Relaxed point defects in Bi2TeO6 (P212121)

Each is one defect in a periodic cell, named by the atoms that it adds and removes. Nearby atoms may have rearranged, and its site needn't be the most stable one. Unless it was free, the lattice is the bulk crystal's, which may come from another functional.

One interstitial Te atom (Bi16O48Te9, charge +4), loosely relaxed in r2SCAN:
73
Lattice="8.9925 -5.6784 0 8.9925 5.6784 0 0 0 10.6604" pbc="T T T"
O 11.043 2.92 0.121
O 11.463 -2.711 0.184
O 5.343 -2.299 0.464
Bi 4.115 0.992 0.706
O 5.347 3.349 0.746
O 8.012 -2.343 0.757
Bi 12.766 1.858 0.966
O 8.13 3.222 1.011
Te 12.748 -1.419 1.391
Te 6.597 -1.231 1.406
Te 15.856 -1.189 1.548
Bi 9.733 -1.232 1.597
Bi 10.081 4.347 1.748
O 7.991 -0.035 1.997
O 17.23 0.019 2.046
O 2.43 0.701 2.113
O 14.271 -0.199 2.174
O 11.109 0.841 2.188
O 5.205 -0.177 2.292
O 12.718 -2.805 2.895
O 12.415 2.908 2.938
O 6.55 -2.175 3.069
O 9.822 -2.899 3.175
O 6.706 3.691 3.287
O 9.702 2.907 3.489
Bi 7.881 1.565 3.708
Bi 8.007 -4.134 3.764
Te 11.301 -3.979 3.764
Te 11.165 1.684 3.898
Bi 4.966 -1.255 4.347
O 0.936 0.509 4.395
O 9.767 0.51 4.505
O 12.511 0.603 4.707
O 3.631 0.676 4.665
Bi 14.167 -1.291 4.792
O 15.92 0.043 5.238
O 6.712 0.098 5.173
O 11.338 -2.802 5.331
O 11.306 2.826 5.498
O 7.966 2.337 5.885
O 8.115 -3.399 6.009
O 5.391 -3.311 6.209
O 5.321 2.489 6.194
Bi 9.522 4.081 6.249
Bi 9.587 -1.557 6.308
Te 6.695 1.213 6.754
Te 15.771 1.192 6.82
Bi 3.336 1.405 6.899
Bi 12.433 1.403 6.907
O 14.268 -0.074 7.162
O 5.196 0.169 7.35
O 2.114 -0.669 7.541
O 11.206 -0.619 7.56
O 8.024 0.087 7.668
O 16.992 0.004 7.778
O 10.023 -2.813 8.266
O 9.829 2.887 8.272
O 6.812 2.191 8.425
O 6.69 -3.643 8.538
O 12.776 -2.701 8.53
O 12.627 2.929 8.681
Bi 14.68 -1.493 8.849
Bi 5.548 -1.539 8.901
Te 11.277 -1.663 9.155
Te 11.124 4.036 9.176
Bi 8.49 1.263 9.53
Bi 8.402 -4.517 9.714
O 3.587 -0.499 9.825
O 9.975 -0.581 10.032
O 12.73 -0.557 9.968
O 0.903 -0.554 10.123
O 15.768 -0.212 10.548
O 6.455 -0.032 10.528

One interstitial Te atom (Bi16O48Te9, charge +3, atomic moments summing to 0.9 μB), loosely relaxed in r2SCAN:
73
Lattice="8.9925 -5.6784 0 8.9925 5.6784 0 0 0 10.6604" pbc="T T T"
O 11.099 2.917 0.098
O 11.538 -2.656 0.187
O 5.306 -2.257 0.495
O 14.381 -2.238 0.659
Bi 4.087 1.009 0.723
O 7.993 -2.353 0.761
O 8.138 3.22 0.95
Bi 12.783 1.848 0.983
Te 12.805 -1.352 1.411
Te 6.597 -1.212 1.428
Te 15.898 -1.169 1.509
Bi 9.746 -1.328 1.646
Bi 10.113 4.33 1.727
O 8.04 -0.072 2.016
O 17.292 0.019 1.998
O 2.408 0.622 2.044
O 14.368 -0.145 2.204
O 11.086 0.838 2.193
O 5.235 -0.134 2.334
O 12.853 -2.597 2.836
O 12.405 2.9 2.94
O 6.538 -2.182 3.07
O 9.623 -2.865 3.338
O 6.76 3.689 3.251
O 9.689 2.9 3.513
Bi 7.877 -4.158 3.732
Bi 7.884 1.544 3.706
Te 11.2 -4.074 3.852
Te 11.159 1.675 3.901
Bi 4.968 -1.259 4.406
O 0.816 0.407 4.394
O 9.766 0.501 4.519
Bi 14.171 -1.35 4.725
O 12.506 0.586 4.7
O 3.514 0.493 4.818
O 6.716 0.082 5.184
O 15.909 -0.016 5.263
O 11.263 -2.868 5.494
O 11.314 2.826 5.491
O 7.959 2.332 5.869
O 8.083 -3.428 5.956
O 5.385 -3.327 6.186
O 5.305 2.439 6.155
Bi 9.521 4.096 6.179
Bi 9.578 -1.601 6.287
Te 6.699 1.213 6.761
Te 15.762 1.175 6.808
Bi 12.427 1.385 6.913
Bi 3.328 1.374 6.981
O 14.255 -0.048 7.185
O 5.221 0.139 7.362
O 2.079 -0.675 7.518
O 11.148 -0.596 7.536
O 8.016 0.098 7.685
O 17.016 0.02 7.762
O 10.039 -2.805 8.303
O 9.861 2.854 8.274
O 6.811 2.204 8.417
O 6.723 -3.619 8.51
O 12.786 -2.659 8.517
O 12.66 2.967 8.633
Bi 5.579 -1.518 8.922
Bi 14.668 -1.457 8.867
Te 11.294 -1.607 9.147
Te 11.138 4.03 9.153
Bi 8.512 1.282 9.525
Bi 8.438 -4.497 9.679
O 3.587 -0.456 9.784
O 12.737 -0.453 9.809
O 0.911 -0.573 10.108
O 9.984 -0.577 10.071
O 15.79 -0.146 10.535
O 6.472 -0.02 10.555

O in place of one Bi atom (Bi15O49Te8, charge +1), loosely relaxed in r2SCAN:
72
Lattice="8.9925 -5.6784 0 8.9925 5.6784 0 0 0 10.6604" pbc="T T T"
O 11.116 -2.813 0.107
O 11.214 3.127 0.26
O 5.51 -2.29 0.519
O 5.468 3.281 0.61
O 8.159 -2.332 0.691
O 8.164 3.334 0.792
Bi 3.955 1.463 0.979
Bi 13.146 1.49 1.089
Te 6.773 -1.127 1.398
Te 15.696 -1.252 1.504
Bi 9.945 4.335 1.495
Bi 9.984 -1.286 1.628
O 8.204 0.002 1.871
O 17.26 -0.136 2.076
O 2.23 0.312 2.162
O 11.289 0.852 2.198
O 5.342 -0.106 2.271
O 14.413 -0.045 2.388
O 12.42 -3.175 2.862
O 9.666 -3.18 3.047
O 12.92 2.658 3
O 6.759 -2.116 3.051
O 6.643 3.485 3.142
O 10.208 3.308 3.252
Bi 7.811 -4.215 3.707
Te 11.1 -4.195 3.831
Te 11.375 1.86 3.829
Bi 5.117 -1.197 4.256
Bi 14.11 -1.387 4.421
O 9.74 0.821 4.498
O 8.57 1.632 4.463
O 0.697 0.406 4.558
O 3.414 0.443 4.738
O 12.342 0.507 4.769
O 11.142 -2.94 5.308
O 6.85 -0.197 5.279
O 15.749 -0.069 5.259
O 11.397 2.917 5.45
O 8.31 2.077 5.841
O 7.957 -3.438 5.899
O 5.446 2.325 5.944
O 14.288 2.28 6.197
Bi 9.509 4.296 6.347
Bi 9.413 -1.654 6.426
Te 6.748 1.066 6.659
Te 15.685 1.126 6.822
Bi 3.428 1.429 6.865
Bi 12.352 1.359 6.926
O 14.21 0.027 7.414
O 5.214 0.17 7.38
O 11.138 -0.751 7.546
O 2.101 -0.483 7.571
O 7.999 -0.075 7.737
O 17.055 0.057 7.69
O 6.989 2.22 8.172
O 9.836 -2.781 8.334
O 9.895 3.078 8.351
O 6.789 -3.541 8.469
O 12.721 -2.775 8.632
O 12.628 2.957 8.652
Bi 5.519 -1.475 8.992
Bi 14.569 -1.49 9.075
Te 11.26 -1.654 9.236
Te 11.235 4.146 9.209
Bi 8.372 1.169 9.619
Bi 8.435 -4.204 9.736
O 3.661 -0.389 9.769
O 12.678 -0.513 9.857
O 9.993 -0.508 10.101
O 0.986 -0.395 10.189
O 6.591 0.015 10.445
O 15.625 -0.053 10.637

O in place of one Bi atom (Bi15O49Te8, charge +3), loosely relaxed in r2SCAN:
72
Lattice="8.9925 -5.6784 0 8.9925 5.6784 0 0 0 10.6604" pbc="T T T"
O 11.128 2.962 0.067
O 11.251 -2.661 0.385
O 5.413 -2.535 0.471
O 14.441 -2.212 0.591
O 8.16 -2.561 0.916
O 8.12 3.428 0.859
Bi 12.886 1.326 0.981
Bi 4.054 1.632 1.091
Te 6.671 -1.391 1.435
Te 15.738 -1.102 1.455
Bi 9.932 -1.41 1.551
Bi 9.983 4.274 1.596
O 17.16 0.068 2.022
O 8.186 -0.306 2.076
O 11.227 0.18 2.24
O 5.441 -0.169 2.293
O 2.444 0.701 2.302
O 14.32 -0.02 2.361
O 12.349 2.421 2.853
O 12.832 -2.952 3.047
O 6.482 -2.38 3.047
O 9.647 2.505 3.053
O 6.713 3.667 3.167
O 10.015 -2.704 3.259
Bi 7.723 1.471 3.552
Bi 8.023 -4.113 3.726
Te 11.037 1.435 3.839
Te 11.437 -4.004 3.937
Bi 14.019 -1.151 4.309
Bi 4.974 -1.309 4.355
O 9.616 0.348 4.465
O 9.936 -5.045 4.568
O 12.323 0.447 4.846
O 3.651 0.514 4.861
O 6.597 0.052 5.139
O 15.7 0.292 5.183
O 11.087 2.76 5.3
O 11.558 -2.903 5.513
O 8.009 2.239 5.691
O 7.881 -3.132 5.906
O 5.151 -3.151 6.14
Bi 9.514 4.099 6.078
Bi 9.558 -1.521 6.321
O 5.491 2.272 6.648
Te 6.952 1.04 6.775
Te 15.595 1.447 6.758
Bi 12.289 1.375 6.962
Bi 3.516 1.354 7.075
O 8.181 -0.2 7.395
O 2.103 -0.816 7.457
O 14.191 0.303 7.45
O 11.164 -0.643 7.638
O 5.477 -0.052 7.638
O 16.886 0.398 7.729
O 9.812 2.919 8.136
O 9.916 -2.737 8.447
O 7.537 2.267 8.386
O 6.693 -3.117 8.475
O 12.726 2.96 8.631
O 12.665 -2.783 8.796
O 8.804 2.003 8.88
Bi 14.561 -1.414 9.056
Bi 5.44 -1.513 9.156
Te 11.194 4.097 9.212
Te 11.233 -1.597 9.294
Bi 8.419 -4.324 9.655
O 3.642 -0.409 9.755
O 12.696 -0.437 9.817
O 0.938 -0.438 10.037
O 10.011 -0.51 10.298
O 6.652 -0.381 10.442
O 15.578 0.036 10.526

O in place of one Bi atom (Bi15O49Te8, charge -1), loosely relaxed in r2SCAN:
72
Lattice="8.9925 -5.6784 0 8.9925 5.6784 0 0 0 10.6604" pbc="T T T"
O 11.32 3.023 0.074
O 11.207 -2.751 0.194
O 5.388 -2.173 0.542
O 8.057 -2.204 0.721
O 14.455 -2.205 0.655
Bi 12.939 1.674 0.911
O 8.157 3.414 0.94
Bi 3.956 1.685 0.991
Te 6.667 -1.167 1.512
Bi 9.982 -1.222 1.543
Te 15.767 -1.105 1.495
Bi 10.063 4.362 1.554
O 8.086 0.012 2.018
O 17.23 0.098 1.962
O 11.327 0.744 2.113
O 2.374 0.705 2.214
O 5.34 -0.086 2.409
O 14.429 0.006 2.421
O 12.582 2.799 2.888
O 12.605 -2.867 2.953
O 6.648 -2.196 3.105
O 6.732 3.653 3.193
O 9.804 -2.908 3.301
O 9.818 2.852 3.289
Bi 7.962 1.551 3.69
Bi 8.005 -4.191 3.768
Te 11.27 1.687 3.8
Te 11.289 -4.01 3.873
Bi 14.022 -1.161 4.306
O 9.866 0.509 4.35
Bi 4.993 -1.231 4.369
O 0.917 0.466 4.489
O 12.543 0.591 4.704
O 3.626 0.6 4.751
O 6.735 0.077 5.007
O 15.794 0.012 5.26
O 11.344 2.814 5.408
O 11.385 -2.91 5.459
O 8.075 -3.452 6.013
O 8.168 2.013 6.075
O 5.356 -3.361 6.193
Bi 9.587 3.99 6.32
Bi 9.543 -1.66 6.413
O 5.544 2.293 6.544
Te 6.81 0.878 6.773
Te 15.721 1.148 6.832
Bi 3.489 1.339 6.997
Bi 12.407 1.358 6.973
O 5.192 -0.216 7.054
O 2.155 -0.596 7.419
O 14.247 0.035 7.413
O 11.236 -0.721 7.541
O 7.847 -0.507 7.484
O 17.024 0.034 7.776
O 10.123 2.911 8.159
O 9.969 -2.782 8.325
O 6.781 -3.552 8.497
O 12.812 2.965 8.564
O 12.745 -2.796 8.752
O 6.684 1.61 8.776
Bi 5.642 -1.479 8.921
Bi 14.598 -1.53 9.068
Te 11.306 4.098 9.101
Te 11.294 -1.61 9.244
O 3.678 -0.356 9.604
Bi 8.443 -4.456 9.667
O 12.773 -0.466 9.784
O 7.368 0.952 9.832
O 0.971 -0.545 9.99
O 10.085 -0.492 10.116
O 15.661 -0.009 10.535
O 6.284 0.207 10.568

O in place of one Bi atom (Bi15O49Te8, charge -3), loosely relaxed in r2SCAN:
72
Lattice="8.9925 -5.6784 0 8.9925 5.6784 0 0 0 10.6604" pbc="T T T"
O 6.802 0.046 0.102
O 11.238 2.877 0.069
O 11.239 -2.765 0.15
O 14.355 -2.271 0.536
O 5.449 -2.248 0.542
O 8.071 3.284 0.728
O 8.127 -2.276 0.986
Bi 4.022 1.489 0.959
Bi 12.943 1.693 1.134
Te 15.69 -1.23 1.428
Bi 10.083 -1.418 1.62
Te 6.673 -1.185 1.591
Bi 9.977 4.186 1.662
O 17.191 -0.141 2.015
O 2.51 0.35 2.185
O 5.314 -0.106 2.41
O 14.406 -0.044 2.373
O 11.18 0.801 2.373
O 8.076 -0.093 2.602
O 9.896 -3.313 2.774
O 12.618 -3.077 2.829
O 12.554 2.892 2.944
O 6.418 -2.335 3.098
O 6.637 3.486 3.067
O 8.797 -1.036 3.501
Bi 7.974 -4.17 3.637
Te 11.294 -4.186 3.736
O 9.83 2.973 3.65
Te 11.282 1.804 3.996
Bi 14.149 -1.23 4.314
O 0.851 0.396 4.419
Bi 5.079 -1.221 4.507
O 12.705 0.721 4.715
O 3.533 0.475 4.771
O 11.21 -2.906 5.146
O 15.785 0.127 5.181
O 6.879 0.052 5.31
O 10.201 0.868 5.281
O 11.637 3.044 5.501
O 8.005 -3.265 5.792
Bi 9.191 -0.944 5.905
Bi 9.611 3.969 6.046
O 7.869 2.567 6.143
O 5.332 -3.196 6.194
O 5.209 2.46 6.15
Te 6.633 1.321 6.745
Te 15.753 1.342 6.753
Bi 3.234 1.467 6.872
Bi 12.389 1.327 6.952
O 5.144 0.154 7.289
O 11.01 -0.821 7.433
O 14.31 0.201 7.371
O 2.111 -0.639 7.511
O 8.053 0.18 7.637
O 17.07 0.214 7.653
O 10.034 2.81 8.231
O 6.882 -3.342 8.411
O 10.013 -3.084 8.403
O 12.701 -2.789 8.608
O 6.649 2.05 8.57
O 12.79 3.007 8.558
Bi 5.551 -1.359 9.022
Bi 14.485 -1.435 9.033
Te 11.162 -1.718 9.121
Te 11.241 4.046 9.138
Bi 8.558 -4.387 9.535
Bi 8.474 1.305 9.583
O 12.541 -0.457 9.663
O 3.622 -0.442 9.796
O 9.824 -0.654 9.973
O 9.92 5.08 10.038
O 15.597 -0.057 10.55

O in place of one Bi atom (Bi15O49Te8, charge -5), loosely relaxed in r2SCAN:
72
Lattice="8.9925 -5.6784 0 8.9925 5.6784 0 0 0 10.6604" pbc="T T T"
O 15.8 0.007 0.019
O 11.259 2.862 0.084
O 11.441 -2.57 0.169
O 14.433 -2.225 0.501
O 5.378 -2.231 0.65
O 8.539 -3.11 0.749
O 8.155 3.309 0.72
Bi 13.015 1.593 1.119
Bi 4.057 1.558 1.162
O 8.728 0.603 1.369
Bi 9.875 -1.465 1.469
Te 15.754 -1.264 1.492
Te 6.64 -0.994 1.684
Bi 10.089 4.095 1.759
O 2.267 0.734 2.237
O 17.251 -0.359 2.28
O 11.459 0.416 2.288
O 7.644 0.714 2.324
O 14.481 -0.06 2.404
O 5.1 -0.141 2.5
O 12.574 -2.932 3.042
O 12.474 2.678 2.954
O 6.499 3.33 3.02
O 9.76 2.546 3.31
O 9.769 -2.824 3.414
O 6.534 -2.137 3.37
Bi 7.917 -4.177 3.606
Te 11.188 -4.01 3.928
Te 11.177 1.464 3.887
Bi 14.086 -1.322 4.331
O 0.791 0.495 4.47
Bi 5.061 -1.232 4.634
O 10.03 0.168 4.674
O 12.644 0.575 4.792
O 3.431 0.56 4.856
O 15.772 0.08 5.046
O 6.753 0.002 5.261
O 11.28 -2.836 5.487
O 11.266 2.664 5.469
O 8.044 -3.445 5.831
O 8.058 2.32 6.056
O 5.316 2.362 6.116
O 5.384 -3.307 6.176
Bi 9.507 -1.361 6.162
Bi 9.452 3.998 6.335
Te 15.776 1.13 6.716
Te 6.734 1.212 6.758
Bi 12.462 1.378 6.941
Bi 3.392 1.428 7.022
O 14.27 -0.012 7.174
O 5.21 0.101 7.394
O 11.101 -0.616 7.469
O 16.956 -0.174 7.487
O 2.084 -0.543 7.603
O 7.964 0.043 7.711
O 9.95 2.981 8.299
O 6.845 -3.643 8.408
O 10.114 -2.824 8.376
O 6.678 2.208 8.45
O 12.745 3.093 8.53
O 12.836 -2.581 8.552
Bi 14.671 -1.383 9.003
Te 11.314 -1.555 9.167
Bi 5.584 -1.369 9.153
Te 11.254 4.103 9.216
O 12.664 -0.277 9.647
Bi 8.602 -4.367 9.718
O 3.675 -0.395 9.841
Bi 8.271 1.313 9.88
O 9.928 -0.56 10.016
O 1.036 -0.548 10.228
O 6.398 0.272 10.561

O in place of one Bi atom (Bi15O49Te8, charge -2, atomic moments summing to 0.8 μB), loosely relaxed in r2SCAN:
72
Lattice="8.9925 -5.6784 0 8.9925 5.6784 0 0 0 10.6604" pbc="T T T"
O 11.246 -2.842 0.138
O 6.407 -0.011 0.069
O 11.312 2.987 0.081
O 5.406 -2.394 0.531
O 14.442 -2.21 0.693
O 8.069 -2.36 0.766
Bi 12.929 1.599 0.949
Bi 4.026 1.561 1.005
O 8.127 3.364 1.052
Bi 9.959 -1.324 1.533
Te 6.632 -1.25 1.467
Te 15.741 -1.119 1.563
Bi 10.058 4.326 1.568
O 17.229 0.048 2.03
O 8.101 -0.219 2.172
O 2.36 0.668 2.187
O 11.276 0.7 2.193
O 5.247 -0.215 2.425
O 14.422 -0.011 2.477
O 12.573 2.748 2.932
O 12.624 -2.939 2.959
O 6.551 -2.304 3.08
O 9.773 -2.961 3.263
O 9.834 2.839 3.334
O 6.693 3.625 3.262
Bi 7.968 1.538 3.582
Bi 7.954 -4.203 3.78
Te 11.269 -4.04 3.849
Te 11.253 1.645 3.863
Bi 4.942 -1.314 4.318
Bi 14.013 -1.243 4.412
O 9.834 0.505 4.448
O 0.889 0.459 4.499
O 3.547 0.53 4.751
O 12.521 0.563 4.783
O 6.675 0.098 4.918
O 15.773 0.003 5.318
O 11.373 -2.876 5.386
O 11.356 2.82 5.443
O 8.109 2.137 5.88
O 8.059 -3.43 6.015
O 5.35 -3.363 6.214
O 5.451 2.354 6.231
Bi 9.615 4.045 6.32
Bi 9.517 -1.602 6.402
Te 6.777 0.985 6.61
Te 15.726 1.174 6.873
Bi 3.463 1.402 6.937
Bi 12.406 1.399 7.03
O 5.211 -0.023 7.18
O 7.85 -0.372 7.365
O 11.221 -0.726 7.544
O 2.17 -0.545 7.479
O 14.246 0.085 7.489
O 17.024 0.055 7.804
O 10.143 2.938 8.148
O 9.969 -2.812 8.3
O 6.82 -3.499 8.523
O 6.839 1.944 8.463
O 12.828 3.038 8.566
O 12.787 -2.763 8.684
Bi 5.687 -1.343 9.042
Bi 14.599 -1.458 9.131
Te 11.319 4.107 9.135
Te 11.289 -1.655 9.234
O 7.91 1.683 9.242
Bi 8.453 -4.39 9.707
O 3.675 -0.348 9.729
O 12.728 -0.471 9.814
O 0.956 -0.571 10.025
O 10.035 -0.581 10.096
O 15.668 0.003 10.611

O in place of one Bi atom (Bi15O49Te8, charge -4, atomic moments summing to 0.9 μB), loosely relaxed in r2SCAN:
72
Lattice="8.9925 -5.6784 0 8.9925 5.6784 0 0 0 10.6604" pbc="T T T"
O 11.242 2.873 0.038
O 11.255 -2.761 0.141
O 5.433 -2.26 0.494
O 14.352 -2.274 0.569
O 8.052 3.275 0.748
O 8.183 -2.423 0.933
Bi 4.09 1.408 1.027
Bi 12.938 1.696 1.105
Te 15.684 -1.233 1.464
Bi 10.081 -1.484 1.62
Te 6.701 -1.207 1.562
Bi 9.983 4.162 1.657
O 17.198 -0.181 2.074
O 2.538 0.283 2.22
O 14.416 -0.043 2.399
O 11.187 0.79 2.364
O 5.257 -0.093 2.454
O 9.909 -3.42 2.711
O 8.26 -0.198 2.776
O 12.623 -3.118 2.853
O 12.534 2.898 2.927
O 6.393 -2.373 3.074
O 6.61 3.457 3.088
Bi 7.973 -4.16 3.642
O 9.818 2.95 3.622
Te 11.287 -4.22 3.747
O 8.917 -1.19 3.654
Te 11.268 1.793 3.983
Bi 14.14 -1.239 4.338
O 0.848 0.383 4.448
Bi 5.039 -1.235 4.453
O 12.71 0.739 4.705
O 3.52 0.467 4.812
O 11.178 -2.906 5.127
O 15.782 0.116 5.184
O 6.847 0.03 5.32
O 10.211 0.849 5.284
O 11.626 3.051 5.48
O 8.014 -3.288 5.811
Bi 9.18 -0.954 5.94
O 7.885 2.554 6
O 5.206 2.494 6.066
Bi 9.611 3.991 6.084
O 5.349 -3.207 6.211
Te 6.636 1.374 6.692
Te 15.757 1.318 6.765
Bi 12.376 1.343 6.938
Bi 3.229 1.511 6.884
O 5.143 0.274 7.343
O 14.297 0.185 7.367
O 11.02 -0.774 7.477
O 2.129 -0.569 7.514
O 7.999 0.229 7.636
O 17.064 0.187 7.66
O 10.041 2.881 8.158
O 6.897 -3.374 8.429
O 10.007 -3.044 8.413
O 6.701 2.243 8.447
O 12.761 3.019 8.521
O 12.707 -2.719 8.591
Bi 5.56 -1.329 8.981
Bi 14.479 -1.388 9.075
Te 11.245 4.067 9.118
Te 11.158 -1.683 9.156
Bi 8.568 -4.349 9.566
Bi 8.359 1.314 9.592
O 12.525 -0.417 9.733
O 3.635 -0.437 9.791
O 9.802 -0.642 10.007
O 9.93 5.08 10.044
O 6.675 0.168 10.464
O 15.613 -0.033 10.607

O in place of one Te atom (Bi16O49Te7, charge +2), loosely relaxed in r2SCAN:
72
Lattice="8.9925 -5.6784 0 8.9925 5.6784 0 0 0 10.6604" pbc="T T T"
O 11.066 -2.914 0.191
O 11.17 3.048 0.187
O 5.485 3.156 0.335
O 5.716 -2.454 0.504
O 8.123 3.12 0.758
Bi 13.109 1.322 1.022
O 8.382 -2.579 1.118
Bi 3.648 1.424 1.061
Te 15.601 -1.402 1.395
Bi 9.86 4.236 1.405
Te 6.913 -1.345 1.501
Bi 10.222 -1.521 1.876
O 2.084 0.101 1.96
O 17.116 -0.437 2.193
O 8.378 -0.246 2.172
O 14.279 -0.189 2.209
O 11.334 0.431 2.239
O 5.623 -0.235 2.388
O 12.172 -2.414 2.498
O 12.692 2.529 2.92
O 6.282 3.223 2.947
O 9.875 2.785 3.015
O 6.648 -2.437 3.155
Bi 8.195 -4.067 3.668
O 9.634 -2.239 3.745
Bi 7.823 1.453 3.661
Te 11.248 1.639 3.833
Bi 13.435 -1.537 4.11
Bi 5.097 -1.484 4.318
O 2.212 0.878 4.26
O 9.784 0.626 4.496
O 1.05 0.394 4.837
O 12.417 0.464 4.798
O 3.285 0.421 4.931
O 15.906 0.34 5.078
O 6.668 0.114 5.163
O 11.314 2.859 5.331
O 11.681 -2.372 5.726
O 8.13 -3.169 5.762
O 7.976 2.306 5.854
Bi 9.727 -1.448 5.979
O 5.362 -3.108 6.054
O 5.284 2.464 6.15
Bi 9.536 4.11 6.422
Te 6.812 -4.291 6.649
Te 6.67 1.255 6.77
Bi 3.389 1.633 6.902
Bi 12.45 1.432 6.969
O 5.123 0.261 7.41
O 14.346 0.34 7.368
O 2.154 -0.451 7.607
O 17.134 0.263 7.597
O 7.872 0.045 7.696
O 10.965 -0.419 7.857
O 6.929 -3.268 8.295
O 10.039 2.993 8.276
O 9.926 -2.765 8.377
O 6.88 2.26 8.423
O 12.623 -2.8 8.647
O 12.735 3.03 8.668
Bi 14.575 -1.463 8.984
Bi 5.629 -1.394 9.031
Te 11.29 4.171 9.223
Te 11.18 -1.618 9.308
Bi 8.545 -4.248 9.476
Bi 8.462 1.176 9.567
O 3.658 -0.344 9.917
O 12.671 -0.593 9.96
O 0.869 -0.515 10.064
O 10.025 -0.618 10.497
O 15.669 -0.194 10.54
O 6.96 -0.212 10.567

O in place of one Te atom (Bi16O49Te7, charge +4), loosely relaxed in r2SCAN:
72
Lattice="8.9925 -5.6784 0 8.9925 5.6784 0 0 0 10.6604" pbc="T T T"
O 11.223 -2.827 0.203
O 11.21 3.151 0.21
O 5.57 3.341 0.352
O 5.673 -2.491 0.483
O 8.416 -2.626 0.811
O 8.203 3.506 0.835
Bi 12.938 1.518 0.963
Bi 4.052 1.944 1.07
Te 7.003 -1.501 1.443
Te 15.692 -1.111 1.378
Bi 10.022 4.347 1.682
Bi 10.301 -1.568 1.83
O 17.066 0.13 2.057
O 14.272 -0.029 2.175
O 8.472 -0.487 2.263
O 11.314 0.372 2.269
O 12.351 -2.24 2.514
O 5.821 -0.417 2.457
O 2.915 0.272 2.749
O 12.533 2.56 2.898
O 6.465 3.49 2.936
O 9.738 2.557 3.007
O 6.783 -2.729 3.078
O 9.797 -2.919 3.368
Bi 7.848 1.324 3.671
Bi 8.221 -4.252 3.792
O 2.648 0.803 3.927
Te 11.14 1.566 3.864
Bi 13.75 -1.213 4.053
Bi 5.153 -1.647 4.26
O 0.546 -0.039 4.513
O 9.727 0.476 4.554
O 12.407 0.529 4.831
O 3.478 0.283 4.896
O 15.644 0.375 4.904
O 6.683 0.032 5.225
O 11.198 2.83 5.33
O 8.025 -3.294 5.769
O 7.889 2.338 5.812
O 11.214 -2.919 5.876
O 5.282 -3.129 6.107
O 5.205 2.409 6.162
Bi 9.395 4.258 6.319
Bi 9.57 -1.565 6.401
Te 15.658 1.309 6.644
Te 6.643 1.226 6.749
Bi 3.381 1.492 6.948
Bi 12.326 1.529 6.95
O 14.188 0.211 7.206
O 5.059 0.183 7.374
O 16.93 0.084 7.481
O 2.127 -0.177 7.59
O 7.914 0.038 7.694
O 10.964 -0.432 7.777
O 6.822 -3.407 8.297
O 9.993 3.292 8.328
O 6.78 2.159 8.442
O 9.79 -2.611 8.476
O 12.586 -2.817 8.603
O 12.675 3.165 8.596
Bi 14.587 -1.402 8.852
Bi 5.567 -1.403 9.046
Te 11.208 -1.572 9.287
Te 2.295 -1.346 9.294
Bi 8.415 -4.293 9.623
Bi 8.414 1.145 9.588
O 12.721 -0.556 9.826
O 3.76 -0.284 9.901
O 1.056 -0.259 10.253
O 15.636 -0.04 10.426
O 10.11 -0.548 10.49
O 6.986 -0.212 10.629

O in place of one Te atom (Bi16O49Te7, charge -2, atomic moments summing to 1.8 μB), loosely relaxed in r2SCAN:
72
Lattice="8.9925 -5.6784 0 8.9925 5.6784 0 0 0 10.6604" pbc="T T T"
O 11.317 -2.869 0.05
O 11.103 2.867 0.236
O 5.572 3.41 0.385
O 5.52 -2.444 0.546
O 8.237 -2.647 0.927
O 8.158 3.39 0.888
Bi 12.962 1.46 0.973
Bi 4.06 1.929 1.08
Te 6.85 -1.453 1.487
Te 15.713 -1.129 1.458
Bi 10.015 4.268 1.64
Bi 10.187 -1.604 1.879
O 8.29 -0.369 2.179
O 14.326 -0.034 2.223
O 17.141 -0.042 2.164
O 11.354 0.489 2.253
O 5.62 -0.297 2.434
O 2.462 0.72 2.435
O 12.539 -2.35 2.58
O 12.494 2.704 2.889
O 6.491 3.438 3.002
O 6.618 -2.545 3.142
O 9.679 2.545 3.06
Bi 7.771 1.365 3.629
O 9.569 -2.567 3.826
O 2.543 1.07 3.766
Te 11.178 1.609 3.821
Bi 8.27 -4.311 3.98
Bi 13.614 -1.411 4.193
Bi 5.097 -1.488 4.283
O 3.759 0.759 4.331
O 9.793 0.421 4.479
O 0.622 -0.075 4.794
O 12.472 0.598 4.772
O 6.665 -0.009 5.226
O 15.656 0.359 5.177
O 11.13 2.848 5.305
O 11.769 -2.222 5.562
O 7.956 2.201 5.758
Bi 9.775 -1.496 5.924
O 8.08 -3.286 5.978
O 5.307 2.42 6.046
O 5.323 -3.036 6.244
Bi 9.417 4.156 6.347
Bi 3.329 1.686 6.746
Te 6.666 1.225 6.77
Te 15.671 1.397 6.801
Bi 12.285 1.472 6.997
O 14.174 0.325 7.398
O 5.147 0.302 7.466
O 2.137 -0.795 7.581
O 11.068 -0.427 7.671
O 7.951 0.083 7.703
O 16.93 0.155 7.688
O 10.077 -2.816 8.248
O 6.902 2.311 8.351
O 10.016 2.671 8.411
O 6.854 -3.368 8.494
O 12.759 -2.643 8.453
O 12.712 2.804 8.802
Bi 14.628 -1.363 8.928
Bi 5.488 -1.392 9.073
Te 11.247 -1.605 9.178
Te 11.204 3.955 9.264
Bi 8.536 1.152 9.546
Bi 8.521 -4.341 9.592
O 3.577 -0.547 9.918
O 12.677 -0.5 9.863
O 9.877 5.063 10.085
O 9.94 -0.646 10.167
O 15.75 -0.004 10.521
O 6.834 -0.258 10.6
